Relaxed structures from a DFT study of the etch step HF(g) → F (on 1 Zn) + H (on 1 O) (HF splitting its H-F bond, starting over Zn and O) on bare wurtzite ZnO(10-10)

They can include metastable forms, forms that only their symmetry keeps from distorting, and reference structures, such as a clean host or a free molecule. Many lattices were held, and may come from another functional. Learned potentials proposed many of the starting structures, and made any amorphous part.

A slab (1 F, 1 H, 64 O and 64 Zn atoms), relaxed in r2SCAN+rVV10 with the first 64 atoms held:
130
Lattice="12.9027 0 0 0 10.3924 0 0 0 25" pbc="T T F"
O 1.611 1.972 6
O 4.837 1.972 6
O 8.062 1.972 6
O 11.288 1.972 6
O 1.611 7.168 6
O 4.837 7.168 6
O 8.062 7.168 6
O 11.288 7.168 6
Zn 1.607 0.163 6.344
Zn 4.833 0.163 6.344
Zn 8.059 0.163 6.344
Zn 11.284 0.163 6.344
Zn 1.607 5.359 6.344
Zn 4.833 5.359 6.344
Zn 8.059 5.359 6.344
Zn 11.284 5.359 6.344
Zn 3.224 2.578 6.815
Zn 6.45 2.578 6.815
Zn 9.675 2.578 6.815
Zn 12.901 2.578 6.815
Zn 3.224 7.774 6.815
Zn 6.45 7.774 6.815
Zn 9.675 7.774 6.815
Zn 12.901 7.774 6.815
O 3.22 4.541 6.964
O 6.446 4.541 6.964
O 9.671 4.541 6.964
O 12.897 4.541 6.964
O 3.22 9.737 6.964
O 6.446 9.737 6.964
O 9.671 9.737 6.964
O 12.897 9.737 6.964
O 0.003 1.941 8.765
O 3.228 1.941 8.765
O 6.454 1.941 8.765
O 9.68 1.941 8.765
O 0.003 7.137 8.765
O 3.228 7.137 8.765
O 6.454 7.137 8.765
O 9.68 7.137 8.765
Zn -0.001 5.179 8.878
Zn 3.225 5.179 8.878
Zn 6.45 5.179 8.878
Zn 9.676 5.179 8.878
Zn -0.001 10.376 8.878
Zn 3.225 10.376 8.878
Zn 6.45 10.376 8.878
Zn 9.676 10.376 8.878
Zn 1.616 2.556 9.675
Zn 4.841 2.556 9.675
Zn 8.067 2.556 9.675
Zn 11.293 2.556 9.675
Zn 1.616 7.752 9.675
Zn 4.841 7.752 9.675
Zn 8.067 7.752 9.675
Zn 11.293 7.752 9.675
O 1.612 4.53 9.758
O 4.838 4.53 9.758
O 8.064 4.53 9.758
O 11.289 4.53 9.758
O 1.612 9.726 9.758
O 4.838 9.726 9.758
O 8.064 9.726 9.758
O 11.289 9.726 9.758
O 1.614 1.937 11.554
O 4.82 1.94 11.568
O 8.068 1.932 11.568
O 11.314 1.94 11.568
Zn 4.856 5.148 11.643
Zn 8.071 5.146 11.646
Zn 11.283 5.149 11.643
Zn 1.617 5.155 11.639
O 1.617 7.136 11.564
O 4.849 7.13 11.564
O 8.071 7.127 11.561
O 11.29 7.131 11.564
Zn 1.616 10.365 11.629
Zn 4.84 10.361 11.638
Zn 11.295 10.361 11.638
Zn 8.068 10.349 11.651
Zn 6.462 7.781 12.446
Zn 9.679 7.78 12.448
Zn 0.031 2.603 12.489
Zn 3.196 2.604 12.485
Zn 6.443 2.566 12.454
Zn 9.693 2.567 12.455
O 0 4.565 12.548
O 3.234 4.566 12.548
Zn 0.001 7.753 12.452
Zn 3.235 7.751 12.451
O 6.461 4.529 12.559
O 9.679 4.53 12.561
O 0.014 9.719 12.557
O 3.217 9.717 12.555
O 6.447 9.742 12.568
O 9.688 9.741 12.571
Zn 3.313 0.041 14.415
Zn 12.813 0.042 14.418
O 6.444 1.937 14.376
O 9.694 1.937 14.377
O 0.021 1.968 14.361
O 3.215 1.967 14.356
O 0.011 7.13 14.383
O 3.224 7.13 14.382
O 6.465 7.128 14.355
O 9.677 7.128 14.358
Zn 0.029 5.12 14.508
Zn 3.205 5.12 14.509
Zn 6.461 5.158 14.506
Zn 9.679 5.157 14.512
Zn 6.447 10.366 14.531
Zn 9.685 10.366 14.534
Zn 8.069 2.745 14.989
Zn 4.82 2.767 14.999
Zn 11.316 2.766 15.003
Zn 1.618 7.867 15.027
Zn 4.857 7.924 14.994
Zn 8.071 7.949 14.989
Zn 11.284 7.925 14.999
O 1.617 4.513 15.329
O 4.844 4.585 15.331
O 8.069 4.558 15.336
O 11.296 4.584 15.336
O 4.821 9.737 15.335
O 11.31 9.738 15.343
O 1.613 9.756 15.297
O 8.065 9.76 15.341
Zn 1.622 2.636 15.429
H 1.617 10.379 16.111
F 1.626 1.304 16.782
